Relaxed point defects in ZrTiSe4 (P2/m)

Each is one defect in a periodic cell, named by the atoms that it adds and removes. Nearby atoms may have rearranged, and its site needn't be the most stable one. Unless it was free, the lattice is the bulk crystal's, which may come from another functional.

One Se vacancy (Se31Ti8Zr8, charge +2), loosely relaxed in r2SCAN+rVV10:
47
Lattice="6.3555 -7.3491 6.1221 6.3555 7.3491 6.1221 -6.3843 -7.3491 6.1034" pbc="T T T"
Se -1.095 -1.788 1.547
Se -2.119 -3.539 4.499
Se 4.126 -3.656 4.6
Se 1.116 -1.854 4.565
Se 4.118 0.022 4.564
Se 4.136 3.68 4.613
Ti -3.045 -5.203 5.918
Ti 3.21 -1.887 6.132
Ti 3.233 1.761 6.139
Zr -0.047 -7.314 6.153
Ti 3.082 -5.518 6.156
Zr 0.054 -3.603 6.184
Zr 0.049 0.044 6.166
Se 5.229 -5.576 7.648
Se 2.155 -7.338 7.658
Se -1.253 -5.491 7.668
Se 2.213 -3.665 7.694
Se -1.173 -1.831 7.713
Se 5.241 -1.849 7.69
Se 2.215 0.007 7.677
Se 5.214 1.817 7.695
Se 1.115 -9.192 10.646
Se 1.142 -5.513 10.647
Se 4.252 -3.806 10.616
Se 10.362 0.026 10.623
Se 4.153 -7.355 10.724
Se 7.45 -5.518 10.671
Se 7.458 -1.862 10.704
Se 1.133 -1.812 10.701
Se 7.446 1.829 10.686
Se 4.031 -0.008 10.841
Ti 3.316 -2.147 12.014
Zr 12.401 0.013 12.036
Zr -0.026 -11.014 12.198
Zr -0.058 -7.333 12.158
Zr -0.019 -3.622 12.228
Ti 3.177 -9.095 12.257
Ti 3.118 -5.599 12.251
Zr 6.408 -3.728 12.322
Ti 9.424 -1.95 12.253
Se 2.192 -11.049 13.712
Se 2.201 -3.668 13.719
Se 2.124 -7.346 13.766
Se 5.206 -5.537 13.848
Se 8.565 -3.642 13.833
Se 5.084 -1.869 13.758
Se 7.523 -5.575 16.852

One Zr vacancy (Se32Ti8Zr7, charge -4), relaxed in r2SCAN+rVV10:
47
Lattice="6.3555 -7.3491 6.1221 6.3555 7.3491 6.1221 -6.3843 -7.3491 6.1034" pbc="T T T"
Se -1.136 -1.788 1.519
Se -2.202 -3.658 4.593
Se 4.161 -3.738 4.59
Se 1.164 -1.826 4.557
Se 4.149 -0.013 4.625
Se 4.174 3.646 4.589
Ti -3.315 -5.501 6.111
Ti 3.294 -5.504 6.106
Zr -0.022 -3.806 6.105
Zr 6.357 -3.789 6.123
Ti 3.093 -1.79 6.146
Zr 6.344 -0.082 6.119
Zr -0.011 -0.001 6.115
Ti 3.246 1.954 6.135
Se -4.137 -7.357 7.575
Se 5.148 -5.519 7.641
Se 2.171 -3.662 7.622
Se -1.165 -9.185 7.658
Se 2.154 -7.404 7.665
Se -1.082 -5.518 7.705
Se 5.268 -1.857 7.696
Se -1.196 -1.831 7.658
Se 2.152 -0.078 7.656
Se 5.206 1.845 7.652
Se 7.408 1.831 10.634
Se 1.179 -12.858 10.701
Se 1.054 -9.208 10.652
Se 4.175 -7.421 10.682
Se 1.118 -5.505 10.687
Se 7.453 -5.516 10.666
Se 4.169 -3.747 10.701
Se 1.115 -1.788 10.693
Se 7.49 -1.835 10.682
Se 4.174 -0.051 10.675
Se 10.467 -0.007 10.762
Ti 3.224 -9.116 12.194
Ti 3.08 -5.403 12.198
Zr 6.338 -3.703 12.23
Zr -0.021 -3.49 12.218
Ti 3.079 -1.671 12.192
Zr 6.348 -0.055 12.231
Ti 9.615 -1.677 12.268
Se 2.179 -7.361 13.714
Se 2.155 -3.71 13.75
Se 2.16 -11.09 13.751
Se 5.229 -5.513 13.798
Se 8.521 -3.744 13.756

One Ti vacancy (Se32Ti7Zr8, charge -4), relaxed in r2SCAN+rVV10:
47
Lattice="6.3555 -7.3491 6.1221 6.3555 7.3491 6.1221 -6.3843 -7.3491 6.1034" pbc="T T T"
Se -1.128 -1.826 1.557
Se 4.141 -3.666 4.611
Se -2.157 -3.505 4.566
Se 1.17 -1.832 4.562
Se 4.185 0.063 4.582
Se 4.156 3.67 4.616
Zr -6.221 -7.289 6.085
Zr -0.085 -7.27 6.115
Ti 3.265 -5.625 6.064
Zr -0.077 -3.702 6.113
Ti 3.109 -1.996 6.149
Ti 3.242 1.746 6.103
Zr 6.349 -0.048 6.159
Zr 6.351 3.767 6.156
Se -4.208 -7.433 7.643
Se 2.192 -7.342 7.622
Se 2.168 0.012 7.621
Se -1.172 -9.2 7.696
Se -0.948 -5.505 7.744
Se 5.205 -5.529 7.667
Se 2.18 -3.642 7.663
Se 5.227 -1.866 7.682
Se -1.172 -1.819 7.7
Se 5.157 1.827 7.694
Se 1.058 -9.155 10.62
Se 7.441 -5.52 10.648
Se 1.058 -1.858 10.615
Se 7.433 1.824 10.644
Se 4.13 -7.334 10.732
Se 1.11 -5.516 10.682
Se 4.121 -3.662 10.731
Se 7.526 -1.874 10.673
Se 4.192 -0.137 10.686
Se 10.514 0.024 10.72
Zr 0.117 -11.046 12.198
Ti 3.215 -9.287 12.239
Zr 6.326 -7.301 12.222
Ti 3.051 -5.532 12.238
Zr 6.284 -3.675 12.205
Ti 3.208 -1.707 12.233
Ti 9.431 -1.908 12.283
Se 2.156 -3.713 13.745
Se 2.137 -10.906 13.757
Se 2.15 -7.287 13.768
Se 5.254 -5.511 13.818
Se 8.497 -3.628 13.773
Se 7.37 -5.51 16.718

One interstitial Se atom (Se33Ti8Zr8, charge -2), loosely relaxed in r2SCAN+rVV10:
49
Lattice="6.3555 -7.3491 6.1221 6.3555 7.3491 6.1221 -6.3843 -7.3491 6.1034" pbc="T T T"
Se -1.078 -1.848 1.597
Se 1.019 -1.846 4.403
Se 4.237 -3.701 4.564
Se -2.25 -3.622 4.572
Se 4.206 0.054 4.609
Se 4.201 3.733 4.636
Ti 3.154 -1.928 5.815
Ti -3.179 -5.508 5.856
Zr 6.362 -7.285 6.132
Zr -0.031 -3.628 6.076
Zr -0.123 -7.323 6.188
Ti 3.086 -5.638 6.17
Ti 3.087 1.782 6.153
Zr 6.383 3.631 6.161
Zr 6.352 -3.606 6.326
Zr 6.361 -0.031 6.319
Se -4.151 -7.389 7.572
Se 2.136 -3.692 7.554
Se 4.69 -1.851 7.647
Se 2.116 0.072 7.612
Se 2.201 -7.306 7.692
Se -1.111 -5.487 7.673
Se -1.114 -1.839 7.715
Se -1.127 -9.178 7.775
Se 5.266 -5.542 7.773
Se 5.271 1.848 7.786
Se 7.382 -1.816 8.016
Se 1.037 -5.551 10.629
Se 4.233 -0.058 10.644
Se 1.131 -9.186 10.717
Se 4.125 -7.387 10.682
Se 7.516 -5.492 10.695
Se 4.243 -3.596 10.652
Se 1.136 -1.846 10.655
Se 7.504 1.788 10.693
Se 10.533 -0.012 10.762
Se 7.544 -1.846 10.936
Ti 3.19 -5.515 11.967
Zr 6.317 -7.361 12.21
Ti 3.078 -1.84 12.224
Zr 6.255 -3.653 12.334
Ti 9.608 -1.951 12.335
Ti 2.978 -9.188 12.481
Se 2.214 -3.62 13.709
Se 2.413 -11.44 13.755
Se 2.416 -6.912 13.751
Se 5.237 -5.538 13.783
Se 8.572 -3.698 13.813
Se 7.398 -5.474 16.748

One interstitial Zr atom (Se32Ti8Zr9, charge +4), relaxed in r2SCAN+rVV10:
49
Lattice="6.3555 -7.3491 6.1221 6.3555 7.3491 6.1221 -6.3843 -7.3491 6.1034" pbc="T T T"
Se -1.118 -1.84 1.65
Se -2.243 -3.701 4.526
Se 1.069 -1.846 4.483
Se 4.101 -3.649 4.559
Se 4.089 0.01 4.574
Se 4.19 3.702 4.671
Ti -3.098 -5.632 6.003
Zr 0.008 -3.683 6.001
Zr 6.243 -3.696 6.054
Ti 3.21 -1.875 6.084
Zr 6.24 0.046 6.059
Zr -6.267 -7.304 6.154
Zr -0.035 -7.319 6.216
Ti 3.066 -5.47 6.219
Ti 3.068 1.713 6.22
Se -4.127 -7.337 7.647
Se 2.142 -3.66 7.642
Se -1.101 -9.193 7.735
Se 2.216 -7.303 7.698
Se -1.213 -5.473 7.668
Se 5.262 -5.509 7.698
Se 5.155 -1.851 7.663
Se -1.047 -1.845 7.65
Se 2.129 -0.003 7.661
Se 5.253 1.817 7.704
Zr 9.531 -1.817 9.18
Se 1.087 -9.192 10.57
Se 4.112 -7.3 10.642
Se 1.064 -5.507 10.642
Se 7.535 -5.474 10.674
Se 4.178 -3.656 10.701
Se 1.168 -1.851 10.677
Se 7.37 -1.848 10.692
Se 4.197 0.002 10.682
Se 7.537 1.779 10.674
Se 10.535 0.015 10.786
Ti 3.045 -9.219 11.979
Zr 6.358 -7.319 12.125
Ti 3.256 -5.468 12.122
Zr 0.081 -3.695 12.289
Zr 6.318 -3.685 12.339
Ti 3.114 -1.874 12.259
Ti 9.635 -1.876 12.487
Se 2.138 -10.997 13.675
Se 2.14 -7.334 13.675
Se 5.143 -5.572 13.79
Se 8.562 -3.704 13.817
Se 2.226 -3.647 13.784
Se 7.423 -5.53 16.756

One interstitial Ti atom (Se32Ti9Zr8, charge +4), relaxed in r2SCAN+rVV10:
49
Lattice="6.3555 -7.3491 6.1221 6.3555 7.3491 6.1221 -6.3843 -7.3491 6.1034" pbc="T T T"
Se -1.137 -1.851 1.594
Se 1.055 -1.854 4.523
Se -2.249 -3.681 4.57
Se 4.12 -3.627 4.57
Se 4.106 0.006 4.595
Se 4.185 3.751 4.574
Ti -3.098 -5.629 6.017
Zr -6.272 -7.303 6.111
Zr -0.014 -3.664 6.062
Zr 6.247 -3.675 6.095
Ti 3.193 -1.891 6.103
Zr 6.243 0.05 6.105
Zr -0.012 -7.32 6.179
Ti 3.065 -5.502 6.168
Ti 3.071 1.713 6.204
Se -4.143 -7.34 7.622
Se 2.152 -3.686 7.639
Se -1.086 -9.206 7.694
Se 2.223 -7.304 7.662
Se 5.258 -5.551 7.671
Se -1.198 -5.517 7.677
Se 5.149 -1.857 7.7
Se -1.109 -1.848 7.716
Se 2.131 0.018 7.657
Se 5.25 1.85 7.693
Se 1.107 -9.192 10.626
Se 1.174 -1.852 10.641
Se 7.434 -1.842 10.624
Se 4.103 -7.298 10.681
Se 1.068 -5.545 10.667
Se 7.522 -5.511 10.665
Se 4.167 -3.683 10.703
Se 4.193 0.023 10.686
Se 10.514 -0.014 10.699
Se 7.507 1.812 10.658
Ti 3.052 -9.227 12.082
Zr 6.333 -7.321 12.161
Ti 3.255 -5.5 12.175
Zr 0.078 -3.678 12.248
Ti 3.132 -1.892 12.24
Zr 6.338 -3.663 12.278
Ti 9.626 -1.888 12.386
Se 2.145 -10.948 13.772
Se 2.159 -7.362 13.761
Se 5.172 -5.544 13.803
Se 8.567 -3.688 13.772
Se 2.207 -3.624 13.775
Ti 3.149 -9.17 15.285
Se 7.426 -5.493 16.772

Zr in place of one Se atom (Se31Ti8Zr9, charge +2), relaxed in r2SCAN+rVV10:
48
Lattice="6.3555 -7.3491 6.1221 6.3555 7.3491 6.1221 -6.3843 -7.3491 6.1034" pbc="T T T"
Zr 3.251 1.956 3.135
Se -2.178 -3.596 4.419
Se 4.049 -3.706 4.525
Se 1.107 -1.833 4.473
Se 4.142 -0.083 4.56
Se 4.208 3.732 4.636
Ti -3.108 -5.289 5.807
Zr 6.203 -3.696 5.987
Zr 0.01 -3.613 6.024
Ti 3.025 -5.495 6.06
Ti 3.102 -1.938 6.135
Zr -0.029 -0.097 6.194
Ti 3.176 1.728 6.22
Se 2.066 -7.359 7.607
Se -1.159 -5.604 7.56
Se 5.201 -5.587 7.597
Se 2.124 -3.746 7.646
Se 5.189 -1.903 7.641
Se 5.206 5.516 7.63
Se -1.182 -1.929 7.69
Se 2.179 -0.058 7.662
Se 5.227 1.784 7.682
Se 1.114 -9.226 10.619
Se 7.389 -5.603 10.624
Se 1.108 -5.537 10.642
Se 4.232 -3.833 10.591
Se 7.48 -1.938 10.61
Se 10.334 -0.038 10.602
Se 7.423 1.797 10.581
Se 4.177 -7.378 10.662
Se 1.14 -1.852 10.707
Se 3.991 -0.05 10.76
Ti 3.313 -2.172 12.014
Zr 12.374 -0.041 12.021
Zr 6.317 -0.102 12.08
Ti 3.179 -9.12 12.157
Zr 0.027 -7.383 12.218
Ti 3.198 -5.662 12.215
Zr 0.127 -3.695 12.308
Zr 6.361 -3.744 12.298
Ti 9.353 -1.834 12.318
Se 2.087 -11.07 13.648
Se 2.259 -3.697 13.747
Se 5.121 -1.874 13.733
Se 2.178 -7.39 13.755
Se 5.207 -5.578 13.835
Se 8.546 -3.717 13.793
Se 7.46 -5.596 16.785

Zr in place of one Se atom (Se31Ti8Zr9, charge +4, atomic moments summing to 1.6 μB), relaxed in r2SCAN+rVV10:
48
Lattice="6.3555 -7.3491 6.1221 6.3555 7.3491 6.1221 -6.3843 -7.3491 6.1034" pbc="T T T"
Zr 3.263 2.004 3.164
Se -2.173 -3.591 4.389
Se 4.04 -3.705 4.516
Se 1.094 -1.82 4.5
Se 4.127 -0.068 4.575
Se 4.222 3.729 4.675
Ti -3.128 -5.293 5.717
Zr 0.021 -3.625 6.001
Ti 3.043 -5.505 6.056
Ti 3.13 -1.941 6.155
Zr -0.041 -0.091 6.23
Ti 3.192 1.724 6.314
Se -1.219 -5.617 7.522
Se 2.053 -7.346 7.609
Se 5.206 -5.591 7.586
Se 2.114 -3.765 7.631
Se 5.188 -1.909 7.627
Se 5.206 5.533 7.628
Se -1.184 -1.946 7.666
Se 2.189 -0.07 7.695
Se 5.247 1.781 7.713
Se 1.106 -9.219 10.623
Se 4.245 -3.841 10.592
Se 7.485 -1.947 10.63
Se 10.332 -0.05 10.594
Se 7.425 1.802 10.584
Se 4.202 -7.366 10.665
Se 7.41 -5.596 10.664
Se 1.102 -5.533 10.654
Se 1.139 -1.86 10.717
Se 3.999 -0.056 10.708
Ti 3.302 -2.183 11.996
Zr 6.299 -0.107 12.042
Zr 12.384 -0.046 12.004
Zr -0.189 -11.073 12.067
Ti 3.16 -9.092 12.138
Zr 0.036 -7.387 12.217
Ti 3.181 -5.662 12.221
Zr 0.141 -3.697 12.337
Zr 6.36 -3.741 12.327
Ti 9.369 -1.79 12.341
Se 2.085 -11.13 13.613
Se 5.116 -1.859 13.717
Se 2.159 -7.406 13.759
Se 5.211 -5.569 13.845
Se 2.274 -3.689 13.758
Se 8.554 -3.696 13.797
Se 7.442 -5.587 16.735

Zr in place of one Se atom (Se31Ti8Zr9, charge +6), loosely relaxed in r2SCAN+rVV10:
48
Lattice="6.3555 -7.3491 6.1221 6.3555 7.3491 6.1221 -6.3843 -7.3491 6.1034" pbc="T T T"
Se -1.024 -1.722 1.494
Zr 2.118 0.012 3.318
Se 1.095 -5.455 4.546
Se -2.092 -3.528 4.462
Se 1.075 -1.877 4.539
Se 4.122 -3.643 4.619
Se 4.236 0.01 4.607
Se 4.124 3.645 4.625
Ti -3.103 -5.228 5.776
Ti 3.077 -5.515 6.126
Zr -0.041 -3.732 6.265
Ti 3.283 -1.961 6.28
Ti 3.291 1.961 6.291
Se -1.325 -9.128 7.638
Se 2.138 -7.35 7.619
Se -1.32 -5.57 7.631
Se 5.325 -5.623 7.608
Se 2.273 0 7.614
Se 2.197 -3.721 7.699
Se 5.276 -1.86 7.699
Se 5.28 1.853 7.708
Se -1.157 -1.874 7.75
Se 1.15 -9.158 10.647
Se 1.146 -5.534 10.649
Se 4.268 -3.818 10.589
Se 1.136 -1.828 10.585
Se 10.296 0 10.571
Se 7.43 -5.464 10.681
Se 7.447 -1.897 10.675
Se 4.021 -0.002 10.74
Se 4.211 -7.351 10.769
Ti 3.254 -2.121 11.902
Zr -0.009 -11.075 12.156
Ti 3.134 -9.136 12.21
Ti 3.131 -5.562 12.211
Zr -0.005 -3.613 12.17
Ti 9.434 -1.839 12.245
Zr 6.297 0.006 12.151
Zr 0.117 -7.35 12.282
Zr 6.314 -3.612 12.402
Zr 6.315 -7.351 12.479
Se 2.199 -11.133 13.676
Se 2.206 -3.583 13.68
Se 2.21 -7.351 13.801
Se 8.559 -3.622 13.829
Se 5.199 -5.487 13.874
Se 7.49 -5.521 16.704
Zr 6.029 -7.347 17.989

Ti in place of one Se atom (Se31Ti9Zr8, charge +2), relaxed in r2SCAN+rVV10:
48
Lattice="6.3555 -7.3491 6.1221 6.3555 7.3491 6.1221 -6.3843 -7.3491 6.1034" pbc="T T T"
Se -1.138 -1.773 1.476
Se -2.152 -3.526 4.487
Se 1.103 -1.813 4.472
Se 4.1 -0.007 4.494
Se 4.095 -3.702 4.565
Se 4.097 3.693 4.564
Ti -3.191 -5.057 6.028
Zr 0.074 -7.346 6.125
Ti 3.08 -5.439 6.097
Zr -0.024 -3.622 6.091
Zr 6.297 -3.645 6.106
Ti 3.089 -1.934 6.097
Zr 0.032 -0.004 6.14
Ti 3.106 1.94 6.089
Zr 6.302 3.634 6.103
Se 5.208 -5.587 7.597
Se 5.187 -1.795 7.634
Se 2.206 -0.01 7.601
Se 5.179 1.787 7.632
Se 2.134 -7.357 7.665
Se 2.183 -3.676 7.662
Se -1.165 -1.823 7.674
Se -1.156 -5.374 7.752
Ti -2.521 -7.357 8.036
Se 1.091 -9.205 10.609
Se 1.098 -5.494 10.61
Se 7.457 -5.541 10.588
Se 4.206 -3.821 10.605
Se 7.433 -1.813 10.647
Se 10.356 -0.005 10.577
Se 7.429 1.817 10.64
Se 1.138 -12.838 10.712
Se 4.139 -7.352 10.682
Se 1.139 -1.861 10.713
Se 3.801 -0.002 11.5
Zr 12.402 -0.005 11.968
Zr -0.043 -7.359 12.129
Ti 3.151 -9.058 12.215
Ti 3.145 -5.646 12.214
Zr 6.334 -3.742 12.204
Ti 3.17 -2.298 12.156
Ti 9.43 -1.898 12.222
Se 2.092 -10.973 13.788
Se 2.113 -7.352 13.756
Se 5.198 -5.537 13.795
Se 2.092 -3.74 13.79
Se 8.542 -3.684 13.78
Se 5.206 -1.988 13.873

Ti in place of one Se atom (Se31Ti9Zr8, charge +4), relaxed in r2SCAN+rVV10:
48
Lattice="6.3555 -7.3491 6.1221 6.3555 7.3491 6.1221 -6.3843 -7.3491 6.1034" pbc="T T T"
Se -1.236 -1.852 1.555
Se -2.333 -3.675 4.582
Se 4.066 -3.664 4.599
Se 1.028 -1.698 4.57
Se 4.04 0.09 4.643
Se 4.052 3.594 4.637
Zr -0.03 -3.645 5.95
Zr 6.226 -7.323 6.1
Ti -3.277 -5.514 6.063
Ti 3.099 -5.518 6.139
Zr 6.224 -3.693 6.097
Ti 3.108 -1.918 6.194
Ti 3.426 1.841 6.452
Se 2.09 -7.344 7.632
Se 2.083 -3.68 7.633
Se 2.15 0.07 7.615
Se -4.275 -7.314 7.721
Se -1.07 -5.506 7.657
Se 5.165 -5.51 7.728
Se 5.119 -1.822 7.68
Se -1.219 -9.051 7.782
Se -1.22 -1.97 7.786
Se 5.337 1.842 7.839
Ti -3.035 -5.51 9.035
Se 7.455 1.839 10.599
Se 1.095 -9.195 10.662
Se 1.082 -5.511 10.672
Se 7.385 -1.969 10.688
Se 1.097 -1.822 10.659
Se 4.029 0.012 10.703
Se 10.419 0.001 10.72
Se 4.169 -7.34 10.778
Se 4.161 -3.679 10.773
Zr 6.325 -0.025 12.073
Ti 3.093 -9.216 12.227
Ti 3.095 -1.804 12.223
Zr 0.088 -7.38 12.267
Ti 3.181 -5.511 12.254
Zr 0.09 -3.634 12.264
Ti 9.465 -1.766 12.309
Zr 6.158 -7.524 12.494
Zr 6.157 -3.495 12.485
Se 8.498 -3.737 13.737
Se 2.086 -11.05 13.842
Se 2.159 -7.353 13.799
Se 2.164 -3.663 13.796
Se 5.18 -5.507 13.88
Se 7.367 -5.51 16.759

Ti in place of one Se atom (Se31Ti9Zr8, charge +6), relaxed in r2SCAN+rVV10:
48
Lattice="6.3555 -7.3491 6.1221 6.3555 7.3491 6.1221 -6.3843 -7.3491 6.1034" pbc="T T T"
Se -1.066 -1.736 1.489
Ti 2.134 -0.004 3.555
Se 1.105 -5.453 4.538
Se -2.094 -3.525 4.452
Se 1.104 -1.86 4.521
Se 4.127 -3.63 4.617
Se 4.222 0.004 4.593
Se 4.127 3.637 4.619
Ti -3.105 -5.218 5.787
Ti 3.089 -5.516 6.123
Zr -0.036 -3.734 6.246
Ti 3.284 -1.971 6.294
Ti 3.288 1.967 6.297
Se -1.29 -9.153 7.616
Se 2.13 -7.348 7.605
Se -1.293 -5.552 7.613
Se 5.287 -5.609 7.609
Se 2.263 0.003 7.606
Se 2.183 -3.721 7.696
Se -1.157 -1.874 7.738
Se 5.275 -1.857 7.704
Se 5.278 1.858 7.708
Se 7.466 -5.496 10.649
Se 4.264 -3.823 10.573
Se 1.131 -1.821 10.602
Se 10.312 0.001 10.571
Se 1.134 -9.149 10.654
Se 4.215 -7.347 10.747
Se 1.13 -5.543 10.652
Se 7.46 -1.897 10.657
Se 4.004 0.001 10.751
Ti 3.255 -2.129 11.91
Zr 6.286 0 12.135
Zr -0.011 -11.08 12.167
Ti 3.135 -9.135 12.198
Ti 3.136 -5.56 12.199
Zr -0.009 -3.611 12.171
Ti 9.445 -1.837 12.241
Zr 0.12 -7.347 12.296
Zr 6.322 -3.614 12.363
Zr 6.293 -7.354 12.471
Se 2.206 -11.094 13.667
Se 2.209 -3.604 13.67
Se 2.217 -7.347 13.797
Se 8.54 -3.625 13.818
Se 5.201 -5.48 13.853
Se 7.484 -5.524 16.721
Zr 6.027 -7.345 18.022
